Relaxed surfaces of YMg11Ni (C2/m)

Miller indices refer to the conventional cell with roughly a = 5.6 Å, b = 14.3 Å, c = 7.6 Å, beta = 110.5°. A slab's termination, or an adsorbate's site, needn't be the most stable one. Unless it was free, the lattice is the bulk crystal's, which may come from another functional.

A (010) slab with O added as an adsorbate (11 Mg, 1 Ni, 1 O and 1 Y atoms), relaxed in RPBE with the first 8 atoms held:
14
Lattice="5.7581 0 0 -2.7373 7.1585 0 0 0 22.5232" pbc="T T F"
Mg -2.307 7.134 6.819
Mg 3.025 4.391 7.71
Mg 0.339 2.74 7.779
Mg 3.044 1.478 8.47
Mg 0.374 5.687 8.462
Mg -1.216 3.624 10.012
Ni 1.689 3.633 10.012
Y -2.544 7.131 10.012
Mg 2.781 1.717 11.549
Mg 0.48 5.881 11.555
O 2.426 6.457 11.971
Mg 3.068 4.568 12.298
Mg 0.181 3.042 12.513
Mg 0.699 0.203 13.229

A (010) slab with O added as an adsorbate (11 Mg, 1 Ni, 1 O and 1 Y atoms), relaxed in RPBE with the first 8 atoms held:
14
Lattice="5.7581 0 0 -2.7373 7.1585 0 0 0 22.5232" pbc="T T F"
Mg -2.307 7.134 6.819
Mg 3.025 4.391 7.71
Mg 0.339 2.74 7.779
Mg 3.044 1.478 8.47
Mg 0.374 5.687 8.462
Mg -1.216 3.624 10.012
Ni 1.689 3.633 10.012
Y -2.544 7.131 10.012
Mg 0.458 5.767 11.469
Mg 3.042 1.545 11.551
O 4.259 3.029 12.024
Mg 0.401 2.774 12.3
Mg 2.989 4.491 12.303
Mg -1.884 7.131 13.216

A (010) slab with CO added as an adsorbate (1 C, 11 Mg, 1 Ni, 1 O and 1 Y atoms), relaxed in RPBE with the first 8 atoms held:
15
Lattice="5.7581 0 0 -2.7373 7.1585 0 0 0 22.5232" pbc="T T F"
Mg -2.307 7.134 6.819
Mg 3.025 4.391 7.71
Mg 0.339 2.74 7.779
Mg 3.044 1.478 8.47
Mg 0.374 5.687 8.462
Mg -1.216 3.624 10.012
Ni 1.689 3.633 10.012
Y -2.544 7.131 10.012
Mg 0.446 5.657 11.421
Mg 3.328 1.436 11.645
C 2.362 6.848 12.091
Mg 0.509 2.624 12.157
Mg 3.07 4.564 12.311
Mg -1.474 7.152 13.325
O 2.422 6.289 13.367

A (010) slab with CO added as an adsorbate (1 C, 11 Mg, 1 Ni, 1 O and 1 Y atoms), relaxed in RPBE with the first 8 atoms held:
15
Lattice="5.7581 0 0 -2.7373 7.1585 0 0 0 22.5232" pbc="T T F"
Mg -2.307 7.134 6.819
Mg 3.025 4.391 7.71
Mg 0.339 2.74 7.779
Mg 3.044 1.478 8.47
Mg 0.374 5.687 8.462
Mg -1.216 3.624 10.012
Ni 1.689 3.633 10.012
Y -2.544 7.131 10.012
Mg 3.045 1.473 11.564
Mg 0.381 5.688 11.573
Mg 0.345 2.722 12.235
Mg 3.016 4.393 12.314
Mg -2.293 7.123 13.21
C 0.533 0.658 15.336
O 0.586 1.098 16.4

A (010) slab (11 Mg, 1 Ni and 1 Y atoms), relaxed in RPBE with the first 8 atoms held:
13
Lattice="5.7581 0 0 -2.7373 7.1585 0 0 0 22.5232" pbc="T T F"
Mg -2.307 7.134 6.819
Mg 3.025 4.391 7.71
Mg 0.339 2.74 7.779
Mg 3.044 1.478 8.47
Mg 0.374 5.687 8.462
Mg -1.216 3.624 10.012
Ni 1.689 3.633 10.012
Y -2.544 7.131 10.012
Mg 3.04 1.476 11.554
Mg 0.388 5.69 11.559
Mg 0.336 2.744 12.269
Mg 3.021 4.382 12.339
Mg -2.275 7.129 13.21

A (110) slab (22 Mg, 2 Ni and 2 Y atoms), relaxed in RPBE with the first 11 atoms held:
26
Lattice="7.664 0 0 1.0283 7.7075 0 0 0 23.9749" pbc="T T F"
Ni 4.86 0.938 10.299
Mg 7.203 2.488 10.336
Mg 1.542 4.792 10.299
Mg 3.546 7.096 10.262
Mg 6.33 5.81 11.008
Mg 2.518 2.135 11.285
Mg 5.302 2.62 12.69
Y 0 0 12.819
Mg 3.832 0 12.819
Mg 0.514 3.854 12.819
Mg 3.391 5.088 12.948
Mg 2.737 5.526 7.548
Mg 5.7 1.94 7.697
Mg 7.409 4.492 7.826
Mg 5.439 6.95 8.038
Y 2.137 1.919 8.109
Mg 8.277 7.451 9.171
Mg 4.443 3.836 9.668
Mg 6.229 5.657 14.356
Mg 2.34 2.076 14.583
Ni 3.531 6.879 14.895
Mg 6.894 2.84 15.443
Mg 1.443 5.15 15.353
Mg 4.737 0.612 15.739
Mg 4.197 4.339 15.984
Mg 0.521 0.24 16.203

A (110) slab (22 Mg, 2 Ni and 2 Y atoms), relaxed in RPBE with the first 14 atoms held:
26
Lattice="7.664 0 0 1.0283 7.7075 0 0 0 23.9749" pbc="T T F"
Mg 0.521 0.24 6.522
Mg 4.197 4.339 6.741
Mg 4.737 0.612 6.986
Mg 6.894 2.84 7.282
Mg 1.443 5.15 7.372
Ni 3.531 6.879 7.83
Mg 2.34 2.076 8.141
Mg 6.229 5.657 8.369
Mg 3.391 5.088 9.777
Y 0 0 9.906
Mg 3.832 0 9.906
Mg 0.514 3.854 9.906
Mg 5.302 2.62 10.035
Mg 2.518 2.135 11.44
Mg 6.398 5.88 11.768
Mg 7.163 2.366 12.466
Mg 1.564 4.749 12.507
Mg 3.482 7.004 12.493
Ni 4.577 1.044 12.742
Mg 4.488 3.856 13.077
Mg 8.307 7.378 13.749
Y 2.259 1.834 14.571
Mg 5.434 6.845 14.737
Mg 7.445 4.423 14.962
Mg 5.69 1.918 15.117
Mg 2.767 5.416 15.269

A (110) slab with O added as an adsorbate (22 Mg, 2 Ni, 1 O and 2 Y atoms), relaxed in RPBE with the first 14 atoms held:
27
Lattice="7.664 0 0 1.0283 7.7075 0 0 0 23.9749" pbc="T T F"
Mg 0.521 0.24 6.522
Mg 4.197 4.339 6.741
Mg 4.737 0.612 6.986
Mg 6.894 2.84 7.282
Mg 1.443 5.15 7.372
Ni 3.531 6.879 7.83
Mg 2.34 2.076 8.141
Mg 6.229 5.657 8.369
Mg 3.391 5.088 9.777
Y 0 0 9.906
Mg 3.832 0 9.906
Mg 0.514 3.854 9.906
Mg 5.302 2.62 10.035
Mg 2.518 2.135 11.44
Mg 6.407 5.867 11.709
Ni 4.858 0.885 12.362
Mg 7.206 2.443 12.426
Mg 1.585 4.842 12.393
Mg 3.54 7.068 12.527
Mg 4.482 3.852 12.929
Mg 8.276 7.439 13.62
Mg 5.479 6.847 14.717
Y 2.081 2.12 14.807
Mg 5.568 1.914 14.921
Mg 7.451 4.471 15.004
Mg 2.776 5.449 15.252
O 1.598 3.909 15.72

A (110) slab with O added as an adsorbate (22 Mg, 2 Ni, 1 O and 2 Y atoms), relaxed in RPBE with the first 14 atoms held:
27
Lattice="7.664 0 0 1.0283 7.7075 0 0 0 23.9749" pbc="T T F"
Mg 0.521 0.24 6.522
Mg 4.197 4.339 6.741
Mg 4.737 0.612 6.986
Mg 6.894 2.84 7.282
Mg 1.443 5.15 7.372
Ni 3.531 6.879 7.83
Mg 2.34 2.076 8.141
Mg 6.229 5.657 8.369
Mg 3.391 5.088 9.777
Y 0 0 9.906
Mg 3.832 0 9.906
Mg 0.514 3.854 9.906
Mg 5.302 2.62 10.035
Mg 2.518 2.135 11.44
Mg 6.287 5.709 11.681
Mg 3.458 6.98 12.335
Mg 7.158 2.445 12.424
Mg 1.55 4.757 12.518
Ni 4.637 0.971 12.662
Mg 4.415 3.804 13.206
Mg 8.073 7.385 13.42
Y 2.196 1.552 14.737
Mg 5.354 6.838 14.692
Mg 7.36 4.45 14.921
Mg 5.817 1.867 15.06
Mg 2.518 5.759 15.284
O 3.613 7.392 15.561

A (110) slab (22 Mg, 2 Ni and 2 Y atoms), relaxed in RPBE with the first 14 atoms held:
26
Lattice="7.664 0 0 1.0283 7.7075 0 0 0 23.9749" pbc="T T F"
Mg 0.521 0.24 6.522
Mg 4.197 4.339 6.741
Mg 4.737 0.612 6.986
Mg 6.894 2.84 7.282
Mg 1.443 5.15 7.372
Ni 3.531 6.879 7.83
Mg 2.34 2.076 8.141
Mg 6.229 5.657 8.369
Mg 3.391 5.088 9.777
Y 0 0 9.906
Mg 3.832 0 9.906
Mg 0.514 3.854 9.906
Mg 5.302 2.62 10.035
Mg 2.518 2.135 11.44
Mg 6.372 5.823 11.744
Mg 7.159 2.376 12.451
Mg 1.555 4.733 12.504
Mg 3.47 6.99 12.465
Ni 4.575 1.016 12.737
Mg 4.473 3.84 13.093
Mg 8.255 7.368 13.66
Y 2.231 1.797 14.559
Mg 5.408 6.819 14.723
Mg 7.423 4.4 14.93
Mg 5.694 1.883 15.104
Mg 2.705 5.496 15.262

A (110) slab with CO added as an adsorbate (1 C, 22 Mg, 2 Ni, 1 O and 2 Y atoms), relaxed in RPBE with the first 17 atoms held:
28
Lattice="7.664 0 0 1.0283 7.7075 0 0 0 23.9749" pbc="T T F"
Mg 2.737 5.526 6.298
Mg 5.7 1.94 6.447
Mg 7.409 4.492 6.576
Mg 5.439 6.95 6.788
Y 2.137 1.919 6.859
Mg 8.277 7.451 7.921
Mg 4.443 3.836 8.418
Ni 4.86 0.938 9.049
Mg 1.542 4.792 9.049
Mg 3.546 7.096 9.012
Mg 7.203 2.488 9.086
Mg 6.33 5.81 9.758
Mg 2.518 2.135 10.035
Mg 5.302 2.62 11.44
Y 0 0 11.569
Mg 3.832 0 11.569
Mg 0.514 3.854 11.569
Mg 3.442 5.093 11.599
Mg 6.329 5.686 13.13
Mg 2.346 2.02 13.257
Mg 1.597 5.096 14.024
Ni 3.798 6.755 13.981
Mg 7.111 2.871 14.219
Mg 4.967 0.773 14.276
Mg 4.323 4.014 14.496
Mg 0.529 0.183 14.836
C 4.136 6.823 15.705
O 4.361 6.836 16.866

A (110) slab (22 Mg, 2 Ni and 2 Y atoms), relaxed in RPBE with the first 17 atoms held:
26
Lattice="7.664 0 0 1.0283 7.7075 0 0 0 23.9749" pbc="T T F"
Mg 2.737 5.526 6.298
Mg 5.7 1.94 6.447
Mg 7.409 4.492 6.576
Mg 5.439 6.95 6.788
Y 2.137 1.919 6.859
Mg 8.277 7.451 7.921
Mg 4.443 3.836 8.418
Ni 4.86 0.938 9.049
Mg 1.542 4.792 9.049
Mg 3.546 7.096 9.012
Mg 7.203 2.488 9.086
Mg 6.33 5.81 9.758
Mg 2.518 2.135 10.035
Mg 5.302 2.62 11.44
Y 0 0 11.569
Mg 3.832 0 11.569
Mg 0.514 3.854 11.569
Mg 3.393 5.051 11.585
Mg 6.223 5.642 13.071
Mg 2.329 2.06 13.301
Ni 3.52 6.854 13.6
Mg 1.456 5.149 14.052
Mg 6.912 2.826 14.176
Mg 4.742 0.608 14.451
Mg 4.189 4.298 14.658
Mg 0.537 0.228 14.935

A (11-1) slab (22 Mg, 2 Ni and 2 Y atoms), relaxed in RPBE with the first 12 atoms held:
26
Lattice="7.7697 0 0 -1.1193 7.6948 0 0 0 24.5545" pbc="T T F"
Y 0 0 10.26
Ni 3.885 0 10.26
Mg -0.56 3.847 10.26
Mg 4.229 5.126 10.263
Mg 1.425 5.634 11.619
Mg 5.349 1.956 11.925
Mg 2.545 0.691 12.63
Mg 0.56 2.933 12.75
Mg 3.885 6.78 12.75
Mg 6.344 5.175 12.869
Mg 3.54 3.91 13.574
Mg 7.464 0.232 13.88
Mg 0.059 2.271 7.754
Mg 6.627 5.352 7.757
Mg 4.24 7.209 8.03
Mg 2.391 0.269 8.087
Mg 1.833 5.021 8.467
Mg 4.926 2.348 8.807
Mg 2.36 2.5 10.27
Y 1.452 5.876 15.001
Ni 4.359 5.883 15.063
Mg 4.71 0.801 15.417
Mg 6.579 3.464 15.357
Mg 1.688 1.81 15.616
Mg 3.791 3.921 16.626
Mg 6.23 6.524 16.605

A (11-1) slab with O added as an adsorbate (22 Mg, 2 Ni, 1 O and 2 Y atoms), relaxed in RPBE with the first 17 atoms held:
27
Lattice="7.7697 0 0 -1.1193 7.6948 0 0 0 24.5545" pbc="T T F"
Mg 0.059 2.271 6.504
Mg 6.627 5.352 6.507
Mg 2.391 0.269 6.837
Mg 4.24 7.209 6.78
Mg 1.833 5.021 7.217
Mg 4.926 2.348 7.557
Y 0 0 9.01
Ni 3.885 0 9.01
Mg 2.36 2.5 9.02
Mg -0.56 3.847 9.01
Mg 4.229 5.126 9.013
Mg 1.425 5.634 10.369
Mg 5.349 1.956 10.675
Mg 2.545 0.691 11.38
Mg 0.56 2.933 11.5
Mg 3.885 6.78 11.5
Mg 6.344 5.175 11.619
Mg 3.498 3.724 12.262
Mg 7.488 0.212 12.844
Ni 4.288 5.786 13.762
Y 1.314 5.918 13.783
Mg 6.493 3.367 14.017
Mg 4.735 0.747 14.138
Mg 1.708 1.646 14.498
O -0.103 7.396 14.584
Mg 3.742 3.841 15.335
Mg 6.121 6.333 15.346

A (11-1) slab with O added as an adsorbate (22 Mg, 2 Ni, 1 O and 2 Y atoms), relaxed in RPBE with the first 17 atoms held:
27
Lattice="7.7697 0 0 -1.1193 7.6948 0 0 0 24.5545" pbc="T T F"
Mg 0.059 2.271 6.504
Mg 6.627 5.352 6.507
Mg 2.391 0.269 6.837
Mg 4.24 7.209 6.78
Mg 1.833 5.021 7.217
Mg 4.926 2.348 7.557
Y 0 0 9.01
Ni 3.885 0 9.01
Mg 2.36 2.5 9.02
Mg -0.56 3.847 9.01
Mg 4.229 5.126 9.013
Mg 1.425 5.634 10.369
Mg 5.349 1.956 10.675
Mg 2.545 0.691 11.38
Mg 0.56 2.933 11.5
Mg 3.885 6.78 11.5
Mg 6.344 5.175 11.619
Mg 3.531 3.776 12.111
Mg 7.435 0.285 12.786
Ni 4.642 5.729 13.671
Mg 6.195 3.241 13.839
Y 1.37 5.475 13.929
Mg 4.591 0.531 14.194
Mg 1.645 2.034 14.413
O 1.857 3.882 15.185
Mg 3.81 4.052 15.427
Mg 6.13 6.509 15.487

A (11-1) slab with CO added as an adsorbate (1 C, 22 Mg, 2 Ni, 1 O and 2 Y atoms), relaxed in RPBE with the first 17 atoms held:
28
Lattice="7.7697 0 0 -1.1193 7.6948 0 0 0 24.5545" pbc="T T F"
Mg 0.059 2.271 6.504
Mg 6.627 5.352 6.507
Mg 2.391 0.269 6.837
Mg 4.24 7.209 6.78
Mg 1.833 5.021 7.217
Mg 4.926 2.348 7.557
Y 0 0 9.01
Ni 3.885 0 9.01
Mg 2.36 2.5 9.02
Mg -0.56 3.847 9.01
Mg 4.229 5.126 9.013
Mg 1.425 5.634 10.369
Mg 5.349 1.956 10.675
Mg 2.545 0.691 11.38
Mg 0.56 2.933 11.5
Mg 3.885 6.78 11.5
Mg 6.344 5.175 11.619
Mg 3.505 3.798 12.163
Mg 7.469 0.274 12.546
Y 1.344 5.818 13.762
Mg 4.678 0.891 13.875
Ni 4.545 5.783 13.888
Mg 6.598 3.384 14.034
Mg 1.607 1.753 14.366
Mg 3.845 3.56 15.192
C 3.492 6.082 15.252
Mg 6.275 6.969 15.341
O 2.482 6.25 15.949

A (11-1) slab with CO added as an adsorbate (1 C, 22 Mg, 2 Ni, 1 O and 2 Y atoms), relaxed in RPBE with the first 17 atoms held:
28
Lattice="7.7697 0 0 -1.1193 7.6948 0 0 0 24.5545" pbc="T T F"
Mg 0.059 2.271 6.504
Mg 6.627 5.352 6.507
Mg 2.391 0.269 6.837
Mg 4.24 7.209 6.78
Mg 1.833 5.021 7.217
Mg 4.926 2.348 7.557
Y 0 0 9.01
Ni 3.885 0 9.01
Mg 2.36 2.5 9.02
Mg -0.56 3.847 9.01
Mg 4.229 5.126 9.013
Mg 1.425 5.634 10.369
Mg 5.349 1.956 10.675
Mg 2.545 0.691 11.38
Mg 0.56 2.933 11.5
Mg 3.885 6.78 11.5
Mg 6.344 5.175 11.619
Mg 3.517 3.785 12.15
Mg 7.442 0.284 12.575
Y 1.389 5.777 13.654
Mg 4.659 0.865 13.919
Ni 4.268 5.839 14
Mg 6.629 3.365 14.079
Mg 1.611 1.599 14.414
Mg 3.77 3.543 15.162
Mg 6.425 6.525 15.228
C 3.775 6.195 15.648
O 3.332 6.444 16.728

A (11-1) slab (22 Mg, 2 Ni and 2 Y atoms), relaxed in RPBE with the first 17 atoms held:
26
Lattice="7.7697 0 0 -1.1193 7.6948 0 0 0 24.5545" pbc="T T F"
Mg 0.059 2.271 6.504
Mg 6.627 5.352 6.507
Mg 2.391 0.269 6.837
Mg 4.24 7.209 6.78
Mg 1.833 5.021 7.217
Mg 4.926 2.348 7.557
Y 0 0 9.01
Ni 3.885 0 9.01
Mg 2.36 2.5 9.02
Mg -0.56 3.847 9.01
Mg 4.229 5.126 9.013
Mg 1.425 5.634 10.369
Mg 5.349 1.956 10.675
Mg 2.545 0.691 11.38
Mg 0.56 2.933 11.5
Mg 3.885 6.78 11.5
Mg 6.344 5.175 11.619
Mg 3.527 3.715 12.224
Mg 7.451 0.259 12.688
Y 1.458 5.774 13.709
Ni 4.325 5.756 13.763
Mg 6.52 3.361 14.03
Mg 4.679 0.696 14.169
Mg 1.673 1.753 14.397
Mg 3.769 3.819 15.339
Mg 6.209 6.371 15.302

A (010) slab (22 Mg, 2 Ni and 2 Y atoms), relaxed in r2SCAN:
26
Lattice="5.662 0 0 -2.6947 7.0505 0 0 0 29.533" pbc="T T F"
Mg 0.104 0 8.151
Mg 0.282 2.718 9.064
Mg 2.899 4.334 9.067
Mg 2.941 1.453 9.66
Mg 0.239 5.599 9.658
Y 0.108 0.001 11.316
Mg -1.24 3.525 11.299
Ni 1.592 3.522 11.287
Mg 2.867 1.539 12.628
Mg 0.318 5.509 12.627
Mg 0.247 2.539 13.614
Mg 2.936 4.51 13.614
Mg -1.171 7.049 14.766
Mg 1.66 7.049 14.767
Mg 3.078 2.539 15.919
Mg 0.105 4.51 15.919
Mg 0.036 1.539 16.905
Mg 3.149 5.509 16.906
Y 2.939 0.001 18.217
Ni -1.239 3.522 18.246
Mg 1.591 3.525 18.234
Mg 0.11 1.453 19.873
Mg 3.07 5.599 19.875
Mg 3.113 2.718 20.469
Mg 0.068 4.334 20.466
Mg 2.935 0 21.382

A (010) slab with Cl added as an adsorbate (1 Cl, 22 Mg, 2 Ni and 2 Y atoms), relaxed in r2SCAN with the first 21 atoms held:
27
Lattice="5.662 0 0 -2.6947 7.0505 0 0 0 29.533" pbc="T T F"
Mg 0.104 0 6.901
Mg 0.282 2.718 7.814
Mg 2.899 4.334 7.817
Mg 2.941 1.453 8.41
Mg 0.239 5.599 8.408
Mg -1.24 3.525 10.049
Ni 1.592 3.522 10.037
Y 0.108 0.001 10.066
Mg 2.867 1.539 11.378
Mg 0.318 5.509 11.377
Mg 0.247 2.539 12.364
Mg 2.936 4.51 12.364
Mg -1.171 7.049 13.516
Mg 1.66 7.049 13.517
Mg 3.078 2.539 14.669
Mg 0.105 4.51 14.669
Mg 0.036 1.539 15.655
Mg 3.149 5.509 15.656
Y 2.939 0.001 16.967
Ni -1.239 3.522 16.996
Mg 1.591 3.525 16.984
Mg 0.137 1.48 18.59
Mg 3.051 5.648 18.624
Mg 0.003 4.402 19.133
Mg 3.116 2.763 19.246
Mg 3.054 0.049 20.07
Cl 3.86 4.426 20.962

A (010) slab with Cl added as an adsorbate (1 Cl, 22 Mg, 2 Ni and 2 Y atoms), relaxed in r2SCAN with the first 21 atoms held:
27
Lattice="5.662 0 0 -2.6947 7.0505 0 0 0 29.533" pbc="T T F"
Mg 0.104 0 6.901
Mg 0.282 2.718 7.814
Mg 2.899 4.334 7.817
Mg 2.941 1.453 8.41
Mg 0.239 5.599 8.408
Mg -1.24 3.525 10.049
Ni 1.592 3.522 10.037
Y 0.108 0.001 10.066
Mg 2.867 1.539 11.378
Mg 0.318 5.509 11.377
Mg 0.247 2.539 12.364
Mg 2.936 4.51 12.364
Mg -1.171 7.049 13.516
Mg 1.66 7.049 13.517
Mg 3.078 2.539 14.669
Mg 0.105 4.51 14.669
Mg 0.036 1.539 15.655
Mg 3.149 5.509 15.656
Y 2.939 0.001 16.967
Ni -1.239 3.522 16.996
Mg 1.591 3.525 16.984
Mg 0.061 1.47 18.52
Mg 3.028 5.642 18.618
Mg 0.04 4.403 19.132
Mg 3.064 2.736 19.308
Mg 2.77 0.028 20.19
Cl 3.108 1.868 21.625

A (010) slab with OH added as an adsorbate (1 H, 22 Mg, 2 Ni, 1 O and 2 Y atoms), relaxed in r2SCAN with the first 21 atoms held:
28
Lattice="5.662 0 0 -2.6947 7.0505 0 0 0 29.533" pbc="T T F"
Mg 0.104 0 6.901
Mg 0.282 2.718 7.814
Mg 2.899 4.334 7.817
Mg 2.941 1.453 8.41
Mg 0.239 5.599 8.408
Mg -1.24 3.525 10.049
Ni 1.592 3.522 10.037
Y 0.108 0.001 10.066
Mg 2.867 1.539 11.378
Mg 0.318 5.509 11.377
Mg 0.247 2.539 12.364
Mg 2.936 4.51 12.364
Mg -1.171 7.049 13.516
Mg 1.66 7.049 13.517
Mg 3.078 2.539 14.669
Mg 0.105 4.51 14.669
Mg 0.036 1.539 15.655
Mg 3.149 5.509 15.656
Y 2.939 0.001 16.967
Ni -1.239 3.522 16.996
Mg 1.591 3.525 16.984
Mg 0.037 1.501 18.514
Mg 3.015 5.666 18.641
Mg 0.033 4.427 19.155
Mg 3.036 2.783 19.418
Mg 2.702 0.07 20.205
O 2.975 1.744 21.107
H 3.485 1.975 21.884

A (010) slab with OH added as an adsorbate (1 H, 22 Mg, 2 Ni, 1 O and 2 Y atoms), relaxed in r2SCAN with the first 21 atoms held:
28
Lattice="5.662 0 0 -2.6947 7.0505 0 0 0 29.533" pbc="T T F"
Mg 0.104 0 6.901
Mg 0.282 2.718 7.814
Mg 2.899 4.334 7.817
Mg 2.941 1.453 8.41
Mg 0.239 5.599 8.408
Mg -1.24 3.525 10.049
Ni 1.592 3.522 10.037
Y 0.108 0.001 10.066
Mg 2.867 1.539 11.378
Mg 0.318 5.509 11.377
Mg 0.247 2.539 12.364
Mg 2.936 4.51 12.364
Mg -1.171 7.049 13.516
Mg 1.66 7.049 13.517
Mg 3.078 2.539 14.669
Mg 0.105 4.51 14.669
Mg 0.036 1.539 15.655
Mg 3.149 5.509 15.656
Y 2.939 0.001 16.967
Ni -1.239 3.522 16.996
Mg 1.591 3.525 16.984
Mg 3.015 5.562 18.623
Mg 0.115 1.421 18.661
Mg 3.231 2.631 19.211
Mg 0.072 4.269 19.282
Mg -0.129 6.976 20.115
O -0.623 2.616 20.209
H -0.472 2.358 21.123

A (11-1) slab (33 Mg, 3 Ni and 3 Y atoms), relaxed in r2SCAN with the first 15 atoms held:
39
Lattice="7.6495 0 0 -1.0981 7.5798 0 0 0 29.3112" pbc="T T F"
Mg 5.259 1.93 11.862
Mg 2.506 0.684 12.55
Mg 0.549 2.892 12.672
Mg 3.825 6.682 12.672
Mg 6.242 5.099 12.794
Mg 3.489 3.854 13.481
Mg 7.34 0.23 13.787
Mg 4.587 0.736 15.118
Mg 1.647 1.993 15.121
Mg 6.357 3.251 15.125
Y 1.098 5.783 15.121
Ni 4.923 5.783 15.121
Mg 3.604 3.757 16.456
Mg 7.455 0.133 16.761
Mg 3.604 6.467 17.449
Mg 0.203 1.982 7.747
Mg 6.794 5.304 7.749
Mg 4.239 6.899 7.94
Mg 2.142 4.497 8.075
Mg 1.341 7.461 8.519
Mg 4.893 2.187 8.762
Mg -0.52 3.681 10.11
Mg 2.363 2.404 10.242
Ni 4.315 0.003 10.289
Y 7.345 0.054 10.341
Mg 4.299 4.914 10.253
Mg 1.445 5.61 11.193
Mg 6.047 4.948 17.407
Mg 2.752 1.082 17.696
Mg 0.749 3.297 17.748
Mg 5.648 1.915 18.248
Mg 0.787 6.027 18.773
Ni 6.346 3.987 19.707
Y 3.611 3.933 19.807
Mg 1.025 1.509 20.144
Mg 5.689 6.548 20.123
Mg 2.76 7.577 20.42
Mg 5.953 2.039 21.281
Mg 0.508 4.439 21.284

A (11-1) slab (66 Mg, 6 Ni and 6 Y atoms), relaxed in r2SCAN with the first 34 atoms held:
78
Lattice="7.6589 0 0 2.1936 15.1409 0 0 0 29.9991" pbc="T T F"
Mg 1.414 4.992 12.55
Mg 2.511 12.563 12.55
Mg 7.161 2.827 12.672
Mg 3.88 6.612 12.672
Mg 8.258 10.398 12.672
Mg 4.977 14.183 12.672
Mg 5.249 0.662 12.794
Mg 6.345 8.233 12.794
Mg 4.41 3.565 13.481
Mg 5.507 11.136 13.481
Mg 0.272 0.274 13.787
Mg 1.369 7.844 13.787
Mg 3.403 0.813 15.125
Ni 6.114 1.869 15.121
Mg 1.167 2.926 15.118
Mg 2.833 5.654 15.121
Y 6.663 5.654 15.121
Mg 4.499 8.383 15.125
Ni 7.211 9.44 15.121
Mg 2.264 10.496 15.118
Mg 3.93 13.225 15.121
Y 7.76 13.225 15.121
Mg 4.298 3.465 16.456
Mg 5.395 11.035 16.456
Mg 0.16 0.173 16.761
Mg 1.256 7.743 16.761
Mg 6.98 3.076 17.449
Mg 8.077 10.647 17.449
Mg 5.068 0.911 17.571
Mg 1.787 4.696 17.571
Mg 6.165 8.482 17.571
Mg 2.884 12.267 17.571
Mg 4.253 6.317 17.693
Mg 5.349 13.887 17.693
Mg 3.051 7.086 7.761
Mg 6.551 7.652 7.78
Mg 5.583 0.043 7.929
Mg 7.277 2.458 7.995
Mg 8.456 9.991 7.959
Mg 5.262 4.833 8.102
Mg 6.384 12.407 8.153
Mg 8.331 5.171 8.576
Mg 9.464 12.75 8.566
Mg 2.587 2.417 8.797
Mg 3.697 9.966 8.791
Mg 5.776 15.027 9.985
Mg 4.858 7.546 10.117
Mg 5.331 2.544 10.269
Ni 0.56 3.242 10.314
Mg 3.194 4.883 10.283
Mg 6.497 10.167 10.253
Ni 1.662 10.885 10.33
Y 0.185 0.324 10.411
Y 1.252 7.891 10.362
Mg 4.293 12.348 10.35
Mg 6.451 5.308 11.186
Mg 7.56 12.948 11.192
Mg 2.393 2.079 11.927
Mg 3.466 9.651 11.939
Mg 2.172 1.683 18.289
Mg 3.305 9.27 18.321
Mg 6.99 5.886 18.735
Mg 8.041 13.514 18.758
Y 5.536 11.221 19.684
Ni 4.001 0.454 19.797
Y 4.449 3.393 19.798
Mg 8.135 8.563 19.876
Ni 5.466 8.61 20.007
Mg 3.572 14.03 20.035
Mg 6.641 0.94 20.246
Mg 2.418 6.231 20.174
Mg 8.184 3.664 20.366
Mg 9.177 11.401 20.484
Mg 5.386 6.438 21.17
Mg 3.339 9.046 21.311
Mg 2.291 1.391 21.37
Mg 6.592 13.759 21.436
Mg 6.542 9.696 22.117

A (110) slab (33 Mg, 3 Ni and 3 Y atoms), relaxed in r2SCAN with the first 13 atoms held:
39
Lattice="7.548 0 0 1.0107 7.592 0 0 0 28.7915" pbc="T T F"
Mg 6.075 5.491 12.608
Mg 2.332 1.872 12.882
Mg 1.473 5.145 13.54
Mg 5.064 0.605 13.613
Mg 7.043 2.875 13.576
Ni 3.774 6.671 13.576
Mg 4.205 3.878 14.271
Mg 0.462 0.259 14.545
Mg 3.194 0.741 15.927
Mg 6.032 1.954 16.055
Mg 2.763 5.75 16.055
Y 6.537 5.75 16.055
Mg 1.322 3.167 16.184
Mg 7.956 7.201 7.7
Mg 4.509 2.769 7.839
Mg 3.897 7.37 8.139
Mg 2.138 4.863 8.522
Mg 7.299 2.417 8.603
Ni 5.226 0.658 9.179
Mg 6.005 5.416 9.262
Mg 2.509 2.162 9.795
Mg 5.298 2.569 11.022
Mg 0.542 3.95 10.986
Y 8.508 7.567 10.953
Mg 4.671 7.492 11.096
Mg 3.364 4.91 11.368
Mg 4.063 3.616 17.444
Mg 1.277 7.577 17.854
Mg 7.029 3.377 18.536
Mg 4.136 6.395 18.537
Mg 4.985 1.047 18.57
Ni 1.983 4.708 18.727
Mg 2.148 1.948 19.14
Mg 6.965 6.041 19.709
Y 4.352 3.917 20.611
Mg 2.224 6.551 20.711
Mg 6.793 1.352 20.928
Mg 0.94 3.845 21.108
Mg 3.849 0.299 21.257

A (021) slab (33 Mg, 3 Ni and 3 Y atoms), relaxed in r2SCAN with the first 13 atoms held:
39
Lattice="5.662 0 0 0.1363 10.0177 0 0 0 28.9301" pbc="T T F"
Mg 2.711 1.578 12.659
Mg 0.061 2.937 12.705
Y 2.831 5.056 12.793
Mg 5.601 7.174 12.88
Mg 2.951 8.533 12.927
Mg 5.678 9.916 14.322
Mg 5.601 5.123 14.912
Mg 1.415 2.528 15.297
Mg 4.246 2.528 15.297
Mg 1.484 7.537 15.297
Ni 4.315 7.537 15.297
Mg 3.029 9.95 15.682
Mg 2.951 5.157 16.271
Mg 2.872 8.343 7.55
Mg 2.673 2.012 7.684
Mg 5.729 6.758 7.691
Mg 5.645 3.529 7.904
Y 5.58 0.215 8.228
Mg 2.784 5.107 8.796
Mg 2.664 0.135 10.032
Ni 1.134 2.299 10.079
Mg 4.274 7.562 10.223
Mg 3.987 2.7 10.267
Mg 1.463 7.576 10.308
Mg 0.184 4.939 10.57
Mg 5.584 0.181 11.38
Mg 5.696 6.556 17.701
Y 0.029 0.073 17.848
Mg 3.061 7.863 17.77
Mg 2.73 2.133 17.902
Mg 5.617 3.485 17.894
Mg 3.009 4.951 19.255
Ni 0.978 1.996 19.796
Mg 2.839 9.959 19.936
Mg 1.478 7.353 20.363
Mg 3.993 2.451 20.561
Mg 4.362 7.324 20.599
Mg 0.456 4.488 20.739
Mg 5.647 0.036 21.143
